Relaxed crystal structures

MnZrN2 (P2/c), relaxed in r2SCAN:
{"group": "P2/c", "cell": {"a": 5.468, "b": 3.24, "c": 5.6, "beta": 109.66}, "sites": [["Mn", "2e", 0, 0.2151, 0.25], ["Zr", "2f", 0.5, 0.745, 0.25], ["N", "4g", 0.2665, 0.2492, 0.0069]]}

CaZrNbN3 (P3m1), relaxed in r2SCAN:
{"group": "P3m1", "cell": {"a": 3.231, "c": 8.1}, "sites": [["Ca", "1a", 0, 0, 0], ["N", "1b", "1/3", "2/3", 0.2], ["Zr", "1c", "2/3", "1/3", 0.348], ["N", "1a", 0, 0, 0.5113], ["Nb", "1b", "1/3", "2/3", 0.6648], ["N", "1c", "2/3", "1/3", 0.8089]]}

NaZr2TiN4 (Cmmm), relaxed in r2SCAN:
{"group": "Cmmm", "cell": {"a": 8.89, "b": 6.497, "c": 3.155}, "sites": [["Na", "2a", 0, 0, 0], ["Ti", "2b", 0.5, 0, 0], ["Zr", "4f", 0.25, 0.25, 0.5], ["N", "4g", 0.2616, 0, 0], ["N", "4j", 0, 0.283, 0.5]]}

NaHfZr2N4 (Cmmm), relaxed in r2SCAN:
{"group": "Cmmm", "cell": {"a": 9.076, "b": 6.561, "c": 3.234}, "sites": [["Na", "2a", 0, 0, 0], ["Hf", "2b", 0.5, 0, 0], ["Zr", "4f", 0.25, 0.25, 0.5], ["N", "4g", 0.2581, 0, 0], ["N", "4j", 0, 0.2748, 0.5]]}

NaZr2NbN4 (Cmmm), relaxed in r2SCAN:
{"group": "Cmmm", "cell": {"a": 9.038, "b": 6.521, "c": 3.177}, "sites": [["Na", "2a", 0, 0, 0], ["Nb", "2b", 0.5, 0, 0], ["Zr", "4f", 0.25, 0.25, 0.5], ["N", "4g", 0.2578, 0, 0], ["N", "4j", 0, 0.2785, 0.5]]}

NaZr2NbN4 (Cmmm), relaxed in HSE06:
{"group": "Cmmm", "cell": {"a": 9.003, "b": 6.494, "c": 3.161}, "sites": [["Na", "2a", 0, 0, 0], ["Nb", "2b", 0.5, 0, 0], ["Zr", "4f", 0.25, 0.25, 0.5], ["N", "4g", 0.2574, 0, 0], ["N", "4j", 0, 0.2793, 0.5]]}

CaZr2TiN4 (Cmmm), relaxed in r2SCAN:
{"group": "Cmmm", "cell": {"a": 9.075, "b": 6.494, "c": 3.192}, "sites": [["Ca", "2a", 0, 0, 0], ["Ti", "2b", 0.5, 0, 0], ["Zr", "4f", 0.25, 0.25, 0.5], ["N", "4g", 0.2611, 0, 0], ["N", "4j", 0, 0.2767, 0.5]]}

NaZr3TiN5 (C2/m), relaxed in r2SCAN:
{"group": "C2/m", "cell": {"a": 22.687, "b": 3.17, "c": 6.486, "beta": 98.28}, "sites": [["Zr", "2a", 0, 0, 0], ["Zr", "2c", 0, 0, 0.5], ["Zr", "4i", 0.1957, 0, 0.0978], ["Zr", "4i", 0.1948, 0, 0.5954], ["Na", "4i", 0.5981, 0, 0.2985], ["Ti", "4i", 0.5991, 0, 0.8002], ["N", "4i", 0.4952, 0, 0.2475], ["N", "4i", 0.0995, 0, 0.0186], ["N", "4i", 0.0988, 0, 0.5817], ["N", "4i", 0.7022, 0, 0.3499], ["N", "4i", 0.6975, 0, 0.8474]]}
